Relaxed structures from a DFT study of an O vacancy holding one H in amorphous In-Ga-Zn oxide (In:Ga:Zn = 2:1:2)

They can include metastable forms and reference structures, such as a clean host or a free molecule. Learned potentials proposed many of the starting structures, and made any amorphous part.

A periodic cell (Ga14HIn28O90Zn28, charge +1), relaxed in r2SCAN:
161
Lattice="12.7228 0 0 0 12.7228 0 0 0 12.7228" pbc="T T T"
Zn 8.918 0.77 0.002
Zn 6.015 5.593 0.068
Zn 0.907 6.738 0.259
O 4.91 8.979 0.254
Ga 4.553 10.85 0.271
O 2.772 11.005 0.312
O 7.778 9.073 0.444
Ga 1.717 12.483 0.38
O 5.44 1.046 0.521
O 12.6 2.525 0.487
In 8.346 3.711 0.461
O 3.398 3.659 0.634
In 8.583 6.978 0.57
Ga 1.731 2.689 0.652
Zn 1.346 9.614 0.697
O 8.04 11.946 0.807
O 12.396 8.1 1.055
Ga 11.351 12.03 1.198
O 9.492 5.203 1.265
O 10.545 10.191 1.283
O 6.459 4.153 1.375
Ga 8.657 10.4 1.437
O 2.302 1.117 1.483
O 6.614 6.812 1.511
O 2.526 6.851 1.507
O 0.397 11.821 1.54
O 8.216 1.871 1.595
In 4.959 2.752 1.679
O 5.433 11.049 1.924
In 6.595 0.199 2.025
Zn 2.987 5.069 1.964
In 6.106 8.809 2.08
Zn 12.021 2.913 2.189
O 1.36 3.918 2.301
O 9.669 7.692 2.42
Ga 11.263 8.596 2.374
O 1.692 9.456 2.661
O 10.429 12.609 2.67
Ga 2.664 7.956 3
Zn 1.302 0.14 3.081
In 10.102 5.503 3.202
O 8.077 10.079 3.159
In 9.3 1.559 3.338
O 10.554 3.33 3.271
O 4.359 4.791 3.297
In 6.338 5.675 3.345
O 5.17 1.56 3.359
O 4.308 8.781 3.356
Zn 4.133 10.806 3.371
O 0.264 1.784 3.67
O 7.575 0.371 3.919
O 6.777 7.829 3.895
Zn 8.61 8.312 3.938
O 11.649 9.413 3.926
Ga 1.343 3.264 4.011
Zn 10.86 11.322 4.038
O 2.921 12.053 4.125
O 8.205 5.284 4.176
Zn 0.927 10.301 4.16
O 12.715 11.95 4.376
O 2.242 7.021 4.542
Zn 3.627 1.142 4.596
Zn 12.137 5.966 4.878
In 7.702 11.283 4.935
Zn 6.306 1.639 5.013
Zn 3.477 5.477 4.964
O 5.679 10.636 4.973
O 2.576 2.679 5.221
Zn 11.059 3.443 5.242
O 0.265 4.246 5.183
O 10.156 1.564 5.265
In 5.412 8.415 5.343
In 12.153 0.899 5.435
O 5.272 6.207 5.41
H 9.81 6.824 5.513
O 9.705 10.745 5.485
O 9.477 7.73 5.66
O 7.469 2.812 5.912
Zn 8.3 4.541 5.986
In 11.332 9.008 5.977
O 4.9 0.732 6.12
O 0.735 9.821 6.091
O 12.457 7.229 6.325
In 1.867 8.053 6.338
In 4.215 11.344 6.321
O 10.201 4.622 6.485
O 3.757 9.088 6.537
Zn 8.767 1.689 6.722
O 2.677 5.245 6.81
O 7.968 12.511 6.78
O 12.346 2.298 7.034
In 1.407 3.524 7.017
Zn 8.133 7.413 7.095
O 6.649 8.651 7.122
O 11.722 12.366 7.054
In 5.52 5.238 7.217
O 2.709 12.318 7.276
O 7.548 5.642 7.555
In 0.895 11.436 7.566
In 9.839 11.518 7.557
O 10.551 9.555 7.781
O 4.941 3.436 7.924
In 4.053 1.432 7.97
Zn 12.597 6.665 8.202
O 5.301 11.051 8.175
Ga 6.796 12.15 8.217
O 9.895 1.942 8.296
In 10.814 3.875 8.34
O 0.073 4.76 8.387
O 4.588 6.655 8.442
O 1.715 7.488 8.405
Ga 11.694 1.129 8.523
Ga 2.887 6.011 8.509
In 4.842 8.754 8.519
O 2.289 2.433 8.606
O 6.074 0.949 8.929
Zn 7.621 9.221 8.932
O 8.148 11.047 8.927
O 8.886 7.667 9.003
O 0.584 0.305 9.066
O 0.297 10.26 9.132
Zn 6.322 2.984 9.154
O 8.042 3.642 9.38
Ga 10.412 8.701 9.372
O 10.647 12.433 9.452
O 3.333 9.623 9.675
In 8.234 5.67 9.75
O 11.888 7.624 9.812
Zn 4.043 11.352 9.844
O 10.295 5.215 9.854
O 3.647 0.497 10.029
O 11.924 2.562 9.972
O 2.485 5.097 9.999
Ga 1.903 1.208 10.108
Zn 8.896 2.088 10.1
O 6.273 8.578 10.065
In 1.435 8.904 10.135
In 0.698 4.062 10.328
Zn 9.124 11.734 10.55
In 12.303 11.702 10.569
O 10.115 9.992 10.692
O 7.965 0.529 10.946
O 5.474 2.888 10.947
Ga 11.244 6.23 11.006
In 5.764 0.788 11.172
In 3.815 4.037 11.22
O 1.998 2.74 11.381
O 5.428 11.343 11.442
O 1.029 0.243 11.521
Zn 6.445 9.405 11.702
Zn 11.441 1.961 11.804
O 0.002 5.493 11.773
O 7.753 5.572 11.81
O 9.559 2.55 11.926
O 4.455 5.913 11.875
O 10.156 7.357 11.945
O 0.18 10.147 11.856
O 1.915 8.105 11.972
In 11.19 9.111 12.241
O 10.867 12.701 12.289
Zn 3.697 7.54 12.414

A periodic cell (Ga14HIn28O90Zn28, charge +1), relaxed in HSE06:
161
Lattice="12.7228 0 0 0 12.7228 0 0 0 12.7228" pbc="T T T"
Zn 8.914 0.766 0.005
Zn 6.032 5.584 0.044
Zn 0.885 6.751 0.261
O 4.887 8.979 0.252
Ga 4.545 10.854 0.282
O 2.767 11.01 0.326
Ga 1.703 12.478 0.374
O 5.463 1.005 0.512
O 12.599 2.56 0.488
In 8.356 3.698 0.489
O 7.746 9.064 0.48
O 3.4 3.635 0.649
In 8.58 6.975 0.568
Ga 1.725 2.686 0.655
Zn 1.328 9.624 0.698
O 8.043 11.934 0.819
O 12.377 8.111 1.051
Ga 11.335 12.02 1.191
O 6.454 4.115 1.316
O 9.466 5.206 1.277
O 10.53 10.183 1.272
O 2.284 1.112 1.468
O 2.507 6.846 1.518
O 6.608 6.791 1.516
Ga 8.643 10.389 1.458
O 0.381 11.824 1.528
O 8.225 1.86 1.606
In 4.983 2.711 1.623
O 5.44 11.036 1.925
In 6.611 0.182 2.027
Zn 3.002 5.06 1.971
In 6.064 8.777 2.057
Zn 12.035 2.93 2.204
O 1.372 3.91 2.317
O 9.658 7.689 2.409
Ga 11.243 8.596 2.367
O 1.664 9.444 2.664
O 10.422 12.6 2.663
Ga 2.649 7.96 3.003
Zn 1.289 0.137 3.073
In 10.079 5.498 3.208
O 8.141 10.107 3.201
In 9.308 1.544 3.339
O 5.178 1.578 3.335
O 10.533 3.327 3.259
O 4.368 4.876 3.318
In 6.325 5.712 3.367
O 4.293 8.788 3.353
Zn 4.141 10.813 3.378
O 0.257 1.784 3.679
O 7.577 0.365 3.913
O 6.753 7.863 3.877
Zn 8.599 8.314 3.928
O 11.622 9.4 3.929
Ga 1.342 3.254 4.021
Zn 10.842 11.316 4.037
O 2.919 12.07 4.095
O 8.183 5.314 4.179
Zn 0.895 10.297 4.158
O 12.698 11.951 4.371
Zn 3.64 1.138 4.588
O 2.237 7.059 4.566
Zn 12.147 5.968 4.883
In 7.716 11.298 4.946
Zn 6.31 1.644 5.002
Zn 3.487 5.533 4.988
O 5.693 10.644 4.993
O 10.181 1.548 5.25
O 2.564 2.659 5.224
Zn 11.061 3.437 5.225
O 0.266 4.242 5.183
In 5.413 8.434 5.346
In 12.162 0.89 5.44
O 5.285 6.242 5.449
H 9.801 6.841 5.493
O 9.709 10.759 5.512
O 9.466 7.738 5.656
O 7.513 2.796 5.869
Zn 8.302 4.537 5.983
In 11.324 9.007 5.977
O 4.902 0.733 6.121
O 0.723 9.829 6.095
O 12.454 7.244 6.323
In 1.863 8.089 6.349
In 4.244 11.345 6.346
O 10.203 4.593 6.488
O 3.764 9.092 6.543
Zn 8.796 1.684 6.713
O 2.683 5.223 6.818
O 7.986 12.513 6.787
O 12.364 2.287 7.031
In 1.419 3.509 7.013
Zn 8.128 7.403 7.098
O 6.637 8.637 7.128
O 11.737 12.368 7.06
In 5.523 5.255 7.238
O 2.719 12.29 7.266
O 7.546 5.632 7.561
In 0.902 11.443 7.566
In 9.861 11.511 7.562
O 10.574 9.556 7.784
O 4.973 3.432 7.888
In 4.071 1.437 7.964
Zn 12.6 6.661 8.193
O 5.331 11.054 8.175
Ga 6.819 12.158 8.22
O 9.912 1.952 8.306
In 10.841 3.871 8.329
O 0.086 4.752 8.387
O 1.719 7.486 8.395
Ga 11.707 1.133 8.526
Ga 2.876 5.999 8.504
O 4.574 6.647 8.458
In 4.844 8.735 8.52
O 2.312 2.419 8.584
O 6.08 0.942 8.936
Zn 7.614 9.23 8.922
O 8.169 11.052 8.917
O 8.878 7.666 8.998
O 0.596 0.312 9.062
O 0.344 10.274 9.142
Zn 6.297 2.985 9.179
O 8.011 3.649 9.418
Ga 10.402 8.696 9.366
O 10.675 12.422 9.452
In 8.251 5.663 9.746
O 3.345 9.614 9.659
O 10.303 5.212 9.83
O 11.872 7.619 9.796
Zn 4.067 11.344 9.832
O 3.652 0.489 10.009
O 11.936 2.568 9.975
O 2.485 5.077 9.99
Ga 1.919 1.211 10.096
Zn 8.897 2.106 10.112
O 6.267 8.605 10.06
In 1.459 8.905 10.125
In 0.694 4.068 10.333
Zn 9.145 11.74 10.54
In 12.332 11.707 10.56
O 10.093 9.968 10.691
O 7.969 0.529 10.948
O 5.421 2.861 10.95
Ga 11.236 6.235 10.99
In 5.769 0.775 11.164
In 3.794 4.035 11.236
O 1.993 2.745 11.376
O 1.044 0.241 11.509
O 5.415 11.343 11.454
Zn 6.423 9.407 11.709
Zn 11.436 1.973 11.815
O 12.718 5.502 11.754
O 7.761 5.614 11.792
O 9.552 2.563 11.941
O 4.432 5.891 11.908
O 0.155 10.158 11.856
O 10.168 7.352 11.959
O 1.899 8.109 11.96
In 11.179 9.115 12.234
O 10.859 12.712 12.294
Zn 3.673 7.526 12.425

A periodic cell (Ga14HIn28O90Zn28, charge +1), relaxed in r2SCAN:
161
Lattice="12.7228 0 0 0 12.7228 0 0 0 12.7228" pbc="T T T"
Zn 5.851 5.691 0.035
O 4.976 9.171 0.141
Zn 0.914 6.801 0.151
Zn 8.936 0.867 0.263
In 8.026 3.683 0.343
Ga 4.781 11.164 0.268
O 5.26 0.571 0.381
O 3.297 3.829 0.429
Ga 1.943 12.641 0.394
O 12.525 2.59 0.519
Ga 1.609 2.887 0.613
In 8.556 6.956 0.602
O 7.82 9.098 0.57
Zn 1.507 9.692 0.667
O 2.992 11.149 0.733
O 6.028 3.931 0.897
O 7.973 12.008 0.86
Ga 11.422 12.312 1.12
O 12.404 7.979 1.203
O 2.539 1.401 1.307
In 4.646 2.387 1.291
O 9.204 5.069 1.278
O 10.574 10.608 1.345
O 0.491 12.101 1.424
O 6.528 6.759 1.539
Ga 8.695 10.49 1.454
O 7.884 1.974 1.722
Zn 3.254 4.963 1.938
O 2.068 6.63 1.898
O 10.447 0.849 2.045
In 5.955 8.801 1.982
O 5.465 11.002 2.045
In 6.536 0.198 2.133
Zn 11.673 2.436 2.206
O 1.522 3.981 2.305
H 1.404 6.107 2.391
O 9.735 7.482 2.475
O 1.768 9.575 2.675
Ga 11.637 7.571 2.846
Zn 3.597 10.778 2.872
Zn 1.177 0.057 3.116
O 5.097 1.564 3.195
In 9.803 5.394 3.2
Ga 2.587 7.996 3.154
O 8.674 10.259 3.293
O 4.307 5.202 3.424
O 4.243 8.734 3.352
In 9.011 1.862 3.499
O 10.557 3.475 3.465
In 6.251 5.943 3.514
O 0.243 1.73 3.655
Zn 10.589 10.774 3.72
O 6.825 8.082 3.805
Ga 1.287 3.25 3.944
O 7.543 0.311 3.975
Zn 8.731 8.328 3.965
O 11.666 9.088 3.959
O 12.232 11.821 3.966
O 2.791 12.13 3.992
Zn 0.624 10.226 4.116
O 8.034 5.289 4.265
Zn 3.576 1.16 4.486
O 2.035 7.122 4.683
Zn 12.695 6.213 4.754
Zn 6.249 1.617 4.949
O 0.313 4.343 5.119
Zn 3.434 5.652 5.09
O 5.862 10.639 5.137
In 7.839 11.289 5.056
O 10.119 1.47 5.216
O 2.537 2.672 5.155
In 11.991 0.691 5.289
Zn 11.212 3.429 5.416
In 5.512 8.555 5.382
O 7.712 2.706 5.472
O 5.276 6.409 5.508
O 9.47 7.712 5.603
O 9.814 10.722 5.626
O 4.878 0.758 6.008
Zn 8.284 4.498 6.045
In 11.138 8.882 6.045
O 0.732 10.017 6.067
In 4.296 11.363 6.29
O 12.532 7.302 6.405
In 1.808 8.301 6.475
O 10.133 4.499 6.565
O 3.787 9.142 6.598
Zn 8.8 1.63 6.683
O 2.71 5.207 6.839
O 12.343 2.259 6.863
O 8.042 12.478 6.876
In 1.406 3.472 6.957
Zn 8.301 7.346 7.016
O 11.793 12.377 7.053
O 6.702 8.545 7.211
In 5.534 5.34 7.267
O 2.8 12.323 7.261
O 7.572 5.629 7.602
In 0.95 11.542 7.595
In 9.928 11.458 7.646
O 5.173 3.395 7.72
In 4.136 1.441 7.903
O 10.74 9.552 7.961
Zn 12.578 6.651 8.231
O 5.325 11.013 8.214
O 9.868 1.908 8.291
O 0.026 4.732 8.343
Ga 6.874 12.063 8.292
In 10.696 3.898 8.45
Ga 11.689 1.149 8.467
O 2.396 2.447 8.534
Ga 2.841 6.057 8.485
O 4.56 6.66 8.525
O 1.708 7.544 8.467
In 4.936 8.742 8.537
O 6.185 0.95 8.846
Zn 7.691 9.138 8.935
O 8.989 7.662 9.044
O 8.203 10.98 9.039
O 0.591 0.425 9.088
Zn 6.404 3.002 9.116
O 0.553 10.379 9.223
O 10.717 12.392 9.422
O 8.11 3.658 9.483
Ga 10.467 8.733 9.558
In 8.234 5.734 9.792
O 3.747 0.442 9.909
O 11.819 2.615 9.948
O 2.424 5.114 9.946
O 11.98 7.639 9.901
Zn 4.048 11.251 9.855
O 10.295 5.272 9.958
O 3.492 9.377 10.003
Ga 2.016 1.214 10.066
Zn 8.907 2.025 10.144
O 6.343 8.512 10.135
In 0.654 4.059 10.275
In 1.369 8.854 10.255
In 12.404 11.728 10.643
Zn 9.257 11.761 10.646
O 5.38 2.837 10.83
O 10.217 10.001 10.902
O 8.01 0.507 11.012
In 5.822 0.743 11.023
In 3.831 4.162 11.116
Ga 11.261 6.286 11.095
O 1.927 2.726 11.298
O 5.537 11.312 11.301
O 1.43 12.715 11.419
Zn 4.002 7.987 11.607
O 4.391 6.119 11.709
Zn 6.585 9.519 11.688
Zn 11.368 2.06 11.798
O 0.031 5.48 11.774
O 7.641 5.672 11.801
O 0.224 10.066 11.939
O 9.463 2.541 12.029
O 11.069 0.041 12.082
O 10.195 7.404 12.068
O 2.071 8.137 12.111
In 11.197 9.172 12.623

A periodic cell (Ga14HIn28O90Zn28, charge +1), relaxed in HSE06:
161
Lattice="12.7228 0 0 0 12.7228 0 0 0 12.7228" pbc="T T T"
Zn 5.88 5.689 0.023
Zn 0.886 6.815 0.152
O 4.966 9.172 0.154
Zn 8.926 0.869 0.275
Ga 4.771 11.166 0.282
O 5.27 0.582 0.386
In 8.039 3.677 0.355
Ga 1.932 12.638 0.385
O 12.527 2.608 0.518
O 3.303 3.813 0.46
Ga 1.61 2.878 0.623
In 8.555 6.965 0.59
O 7.809 9.1 0.589
Zn 1.483 9.697 0.665
O 2.98 11.15 0.721
O 6.041 3.899 0.83
O 7.967 12.01 0.884
Ga 11.407 12.302 1.094
O 12.385 8.001 1.196
O 2.533 1.39 1.296
In 4.657 2.385 1.287
O 9.193 5.081 1.26
O 10.559 10.603 1.311
O 0.473 12.105 1.405
O 6.532 6.762 1.546
Ga 8.689 10.491 1.465
O 7.89 1.981 1.742
O 2.047 6.643 1.914
O 10.444 0.842 2.025
Zn 3.22 4.97 1.961
In 5.939 8.797 1.984
O 5.457 11.007 2.047
In 6.533 0.2 2.137
Zn 11.661 2.43 2.201
O 1.517 3.966 2.315
H 1.369 6.147 2.408
O 9.729 7.465 2.479
O 1.755 9.573 2.68
Ga 11.625 7.586 2.839
Zn 3.578 10.786 2.866
Zn 1.15 0.07 3.093
O 5.103 1.571 3.186
In 9.777 5.386 3.176
Ga 2.584 8.009 3.162
O 4.238 8.744 3.345
O 8.684 10.265 3.302
O 4.316 5.224 3.42
In 9.009 1.855 3.506
O 10.533 3.483 3.451
In 6.246 5.965 3.521
O 0.221 1.735 3.663
Zn 10.59 10.776 3.745
O 6.805 8.092 3.807
O 7.543 0.303 3.972
Ga 1.279 3.24 3.951
Zn 8.718 8.324 3.956
O 11.658 9.088 3.979
O 12.229 11.828 3.974
O 2.765 12.149 3.954
Zn 0.62 10.233 4.135
O 8.023 5.293 4.248
Zn 3.58 1.14 4.49
O 2.053 7.144 4.7
Zn 12.705 6.214 4.767
Zn 6.253 1.618 4.951
O 0.317 4.34 5.12
Zn 3.446 5.673 5.097
In 7.847 11.301 5.064
O 10.136 1.47 5.201
O 2.52 2.65 5.153
O 5.889 10.63 5.178
In 11.995 0.691 5.294
Zn 11.216 3.433 5.396
In 5.522 8.554 5.401
O 7.735 2.694 5.455
O 5.288 6.408 5.52
O 9.439 7.713 5.606
O 9.801 10.716 5.639
O 4.882 0.748 6.013
Zn 8.298 4.493 6.028
In 11.106 8.849 6.042
O 0.793 10.034 6.073
In 4.34 11.348 6.341
O 12.537 7.323 6.406
In 1.821 8.314 6.484
O 10.143 4.483 6.566
O 3.809 9.13 6.616
Zn 8.827 1.63 6.681
O 2.709 5.192 6.837
O 12.351 2.259 6.866
O 8.062 12.483 6.883
In 1.421 3.456 6.952
Zn 8.287 7.337 7.033
O 11.813 12.376 7.046
O 6.688 8.526 7.227
In 5.543 5.333 7.27
O 2.823 12.298 7.262
O 7.573 5.607 7.599
In 9.951 11.448 7.643
In 0.967 11.549 7.594
O 5.185 3.388 7.685
In 4.146 1.433 7.904
O 10.748 9.542 7.946
Zn 12.594 6.654 8.224
O 5.362 11.005 8.231
O 9.886 1.931 8.303
O 0.053 4.733 8.348
Ga 6.9 12.071 8.301
In 10.752 3.895 8.43
Ga 11.701 1.151 8.466
O 2.409 2.428 8.512
Ga 2.842 6.037 8.48
O 4.56 6.637 8.522
O 1.724 7.538 8.46
In 4.934 8.712 8.552
O 6.183 0.939 8.857
Zn 7.683 9.143 8.94
O 8.981 7.658 9.046
O 8.227 10.98 9.026
O 0.602 0.429 9.082
Zn 6.357 3.003 9.134
O 0.578 10.392 9.222
O 10.738 12.386 9.404
O 8.051 3.661 9.533
Ga 10.463 8.729 9.542
In 8.25 5.716 9.785
O 3.745 0.433 9.9
O 11.843 2.625 9.949
O 2.439 5.095 9.942
O 10.302 5.263 9.927
O 11.97 7.637 9.885
Zn 4.074 11.242 9.853
O 3.494 9.366 9.996
Ga 2.028 1.221 10.059
O 6.336 8.536 10.139
Zn 8.896 2.045 10.153
In 1.381 8.864 10.239
In 0.663 4.067 10.284
In 12.424 11.738 10.631
Zn 9.277 11.775 10.631
O 5.314 2.812 10.817
O 10.2 9.982 10.887
O 8.006 0.51 11.013
In 5.816 0.743 11.028
Ga 11.251 6.287 11.072
In 3.817 4.165 11.152
O 1.93 2.735 11.298
O 5.527 11.323 11.323
O 1.424 0.01 11.413
Zn 3.98 7.976 11.637
O 4.376 6.108 11.748
Zn 6.566 9.522 11.702
Zn 11.37 2.065 11.799
O 0.022 5.493 11.752
O 7.656 5.713 11.785
O 0.21 10.074 11.923
O 9.46 2.542 12.041
O 11.071 0.038 12.058
O 10.207 7.399 12.072
O 2.043 8.142 12.092
In 11.19 9.179 12.596

A periodic cell (Ga14HIn28O90Zn28, charge +1), relaxed in r2SCAN:
161
Lattice="12.7228 0 0 0 12.7228 0 0 0 12.7228" pbc="T T T"
In 8.161 3.663 0.237
Zn 8.956 0.844 0.319
O 4.699 8.971 0.264
Ga 4.768 11.559 0.335
O 6.146 3.768 0.368
Zn 0.894 6.734 0.375
O 5.28 0.746 0.456
O 12.555 2.351 0.546
Ga 1.866 12.628 0.45
O 3.298 3.724 0.6
In 8.495 6.979 0.614
Ga 1.628 2.793 0.728
Zn 1.416 9.738 0.712
O 3.005 11.213 0.769
O 7.888 8.988 0.873
O 8.117 11.977 1.016
O 9.201 5.101 1.235
O 12.438 8.122 1.152
Ga 11.402 12.162 1.223
O 10.642 10.283 1.427
O 6.471 6.65 1.463
O 0.462 11.951 1.486
O 2.364 1.272 1.568
In 4.885 2.709 1.599
Ga 8.729 10.413 1.613
O 2.489 6.817 1.651
O 7.939 2.023 1.772
In 5.97 8.788 1.876
O 5.49 11.045 1.998
In 6.598 0.206 2.17
O 10.503 0.735 2.175
O 1.273 3.951 2.242
Zn 2.981 5.016 2.162
Zn 11.746 2.343 2.264
Ga 11.284 8.466 2.467
O 9.82 7.38 2.668
O 1.779 9.654 2.662
Zn 3.601 10.774 2.83
O 4.694 4.427 3.003
Zn 1.275 0.12 3.097
Ga 2.558 8.009 3.072
In 9.723 5.312 3.17
O 5.203 1.495 3.283
O 4.242 8.766 3.296
O 10.604 3.486 3.447
In 6.241 5.816 3.394
O 8.813 10.224 3.451
In 9.043 1.828 3.551
O 6.798 7.984 3.72
O 0.325 1.741 3.773
O 7.6 0.275 4.027
Ga 1.28 3.337 3.953
H 2.347 5.3 4.006
O 11.699 9.175 4.048
Zn 8.646 8.256 4.111
Zn 10.616 10.946 4.065
O 12.312 11.857 4.064
O 2.869 12.1 4.115
Zn 0.724 10.24 4.177
O 8.022 5.289 4.296
Zn 3.614 1.193 4.454
O 1.831 7.603 4.68
Zn 3.653 4.702 4.876
Zn 6.292 1.581 5.033
O 2.729 2.856 5.041
O 5.872 10.585 5.089
In 7.822 11.249 5.129
O 10.197 1.515 5.249
O 0.249 4.267 5.203
O 5.027 6.101 5.182
In 5.325 8.475 5.153
In 12.068 0.729 5.373
Zn 11.17 3.446 5.449
Zn 0.97 6.029 5.38
O 7.772 2.68 5.471
O 9.478 7.713 5.716
O 9.771 10.667 5.792
O 4.821 0.815 6.075
Zn 8.275 4.492 6.082
In 11.218 8.774 6.096
O 0.626 10.044 6.126
In 4.293 11.403 6.175
O 3.798 9.198 6.533
O 12.62 7.265 6.562
In 1.843 8.446 6.609
Zn 8.851 1.619 6.709
O 10.102 4.428 6.65
O 2.411 5.305 6.82
O 6.413 8.03 6.896
O 8.078 12.492 6.895
O 12.348 2.235 6.963
In 1.29 3.512 7.105
In 5.642 5.676 7.13
O 11.747 12.397 7.12
Zn 8.271 7.509 7.15
O 5.278 3.621 7.525
O 2.861 12.003 7.51
O 7.656 5.637 7.633
In 0.884 11.522 7.627
In 9.927 11.425 7.752
In 4.301 1.704 7.962
O 10.886 9.561 7.984
O 5.436 11.021 8.066
Ga 6.904 12.105 8.303
O 9.861 1.855 8.362
Zn 12.631 6.659 8.383
In 5.068 8.782 8.367
Ga 11.692 1.152 8.526
O 2.426 2.463 8.49
O 12.668 4.725 8.472
Ga 2.827 6.021 8.509
O 4.492 6.705 8.463
In 10.626 3.876 8.555
O 1.742 7.571 8.569
O 6.275 1.031 8.82
Zn 6.451 3.205 8.987
O 0.633 0.445 9.097
O 8.906 7.753 9.074
O 8.227 11.08 9.127
O 0.604 10.37 9.287
Zn 3.803 11.456 9.294
O 8.173 3.669 9.527
Ga 10.502 8.645 9.463
O 10.776 12.367 9.525
O 3.772 0.572 9.841
In 8.247 5.777 9.752
O 3.597 9.597 9.808
O 11.834 2.575 10.011
O 2.403 5.053 9.958
O 10.289 5.298 10.029
O 11.946 7.622 10.024
Zn 7.945 9.351 9.963
Ga 2.047 1.276 10.055
O 6.299 8.547 10.062
Zn 8.843 1.979 10.165
In 1.612 8.916 10.256
In 0.616 4.081 10.4
O 5.226 2.852 10.493
In 12.501 11.791 10.659
Zn 9.284 11.875 10.745
O 9.873 9.834 10.822
In 5.746 0.84 10.997
O 7.941 0.546 11.127
In 3.762 4.065 11.242
Ga 11.253 6.257 11.209
Zn 5.113 9.466 11.206
O 1.929 2.725 11.347
O 5.346 11.44 11.343
O 1.459 0.069 11.452
O 7.715 5.75 11.738
O 4.347 5.996 11.718
Zn 11.414 1.929 11.825
O 0.006 5.456 11.924
O 0.189 10.178 11.941
O 9.556 2.464 12.029
O 1.898 8.164 12.129
O 10.225 7.369 12.217
O 10.959 12.574 12.183
In 11.195 9.187 12.352
Zn 5.936 5.644 12.584
Zn 3.612 7.426 12.659

A periodic cell (Ga14HIn28O90Zn28, charge +1), relaxed in HSE06:
161
Lattice="12.7228 0 0 0 12.7228 0 0 0 12.7228" pbc="T T T"
Zn 8.922 0.819 0.267
In 8.194 3.646 0.278
O 4.713 8.949 0.256
O 6.2 3.779 0.378
Zn 0.87 6.754 0.368
Ga 4.76 11.596 0.357
O 5.302 0.761 0.472
Ga 1.832 12.594 0.454
O 12.551 2.365 0.56
O 3.316 3.652 0.612
In 8.484 6.994 0.572
Zn 1.374 9.726 0.726
Ga 1.631 2.759 0.755
O 3.002 11.211 0.763
O 7.889 8.988 0.894
O 8.117 11.976 1.04
O 9.218 5.129 1.189
O 12.431 8.149 1.154
Ga 11.385 12.155 1.218
O 10.628 10.274 1.423
O 6.493 6.654 1.462
O 0.437 11.912 1.492
O 2.317 1.224 1.583
In 4.945 2.732 1.599
Ga 8.723 10.411 1.633
O 2.471 6.817 1.654
O 7.973 2.014 1.776
In 5.966 8.778 1.867
O 5.489 11.05 1.998
Zn 2.991 5.009 2.119
In 6.605 0.204 2.18
O 10.536 0.702 2.236
O 1.298 3.935 2.25
Zn 11.759 2.324 2.288
Ga 11.277 8.485 2.468
O 9.843 7.374 2.676
O 1.784 9.641 2.675
Zn 3.594 10.762 2.82
O 4.724 4.46 2.963
Zn 1.259 0.108 3.106
In 9.722 5.313 3.121
Ga 2.564 7.999 3.08
O 5.235 1.517 3.273
O 4.25 8.749 3.297
O 10.593 3.5 3.431
In 6.261 5.839 3.392
In 9.064 1.807 3.55
O 8.82 10.232 3.462
O 6.794 7.99 3.719
O 0.334 1.747 3.8
O 7.611 0.276 4.025
Ga 1.304 3.333 3.963
H 2.362 5.3 4.014
Zn 8.653 8.255 4.097
O 11.691 9.185 4.054
Zn 10.635 10.962 4.089
O 12.348 11.863 4.116
O 2.887 12.093 4.113
Zn 0.728 10.225 4.199
O 8.043 5.292 4.259
Zn 3.64 1.179 4.431
O 1.841 7.603 4.688
Zn 3.705 4.668 4.814
Zn 6.309 1.581 5.04
O 2.773 2.852 5.001
O 5.886 10.592 5.107
In 7.827 11.261 5.132
O 10.218 1.537 5.245
O 0.27 4.253 5.213
O 5.06 6.067 5.186
In 5.336 8.491 5.151
In 12.078 0.748 5.393
Zn 11.174 3.468 5.427
Zn 0.997 6.019 5.398
O 7.785 2.685 5.472
O 9.468 7.746 5.725
O 9.761 10.698 5.795
O 4.825 0.81 6.077
Zn 8.292 4.506 6.06
In 11.221 8.759 6.097
O 0.631 10.023 6.151
In 4.295 11.404 6.168
O 3.801 9.194 6.524
O 12.624 7.267 6.559
In 1.853 8.439 6.608
Zn 8.872 1.631 6.709
O 10.112 4.423 6.657
O 2.384 5.307 6.854
O 6.395 8.041 6.892
O 8.077 12.51 6.894
O 12.356 2.24 6.984
In 1.281 3.526 7.133
In 5.624 5.661 7.137
Zn 8.248 7.511 7.144
O 11.752 12.405 7.125
O 2.839 11.975 7.48
O 5.249 3.62 7.555
O 7.635 5.636 7.617
In 0.87 11.507 7.635
In 9.933 11.429 7.745
In 4.29 1.701 7.949
O 10.873 9.562 7.969
O 5.433 11.03 8.05
Ga 6.898 12.113 8.288
O 9.877 1.876 8.374
Zn 12.639 6.666 8.378
In 5.057 8.783 8.357
Ga 11.699 1.154 8.536
O 2.419 2.442 8.471
In 10.667 3.874 8.542
O 12.678 4.73 8.495
Ga 2.823 6.021 8.526
O 4.486 6.705 8.455
O 1.749 7.581 8.573
O 6.248 1.021 8.83
Zn 6.401 3.199 9.03
O 0.629 0.433 9.102
O 8.899 7.747 9.066
O 8.226 11.08 9.099
Zn 3.79 11.463 9.249
O 0.605 10.373 9.302
Ga 10.488 8.648 9.448
O 8.123 3.674 9.543
O 10.779 12.362 9.521
In 8.252 5.761 9.727
O 3.753 0.569 9.828
O 3.593 9.61 9.794
Zn 7.936 9.343 9.929
O 11.851 2.58 10.021
O 2.409 5.035 9.962
O 10.28 5.278 10.015
O 11.914 7.612 9.998
O 6.272 8.591 10.045
Ga 2.037 1.274 10.054
Zn 8.837 2.004 10.164
In 1.631 8.929 10.247
In 0.616 4.088 10.419
O 5.205 2.831 10.545
In 12.493 11.79 10.659
Zn 9.272 11.866 10.711
O 9.864 9.825 10.811
In 5.732 0.83 10.995
O 7.936 0.545 11.112
Ga 11.233 6.259 11.185
Zn 5.101 9.504 11.205
O 1.918 2.723 11.345
In 3.739 4.042 11.261
O 5.335 11.465 11.371
O 1.423 0.083 11.463
O 7.702 5.825 11.694
Zn 11.414 1.939 11.838
O 4.309 5.945 11.792
O 12.711 5.473 11.905
O 0.155 10.189 11.944
O 9.549 2.463 12.027
O 1.884 8.174 12.112
O 10.237 7.374 12.217
O 10.934 12.584 12.194
In 11.176 9.194 12.345
Zn 5.956 5.646 12.568
Zn 3.596 7.431 12.663
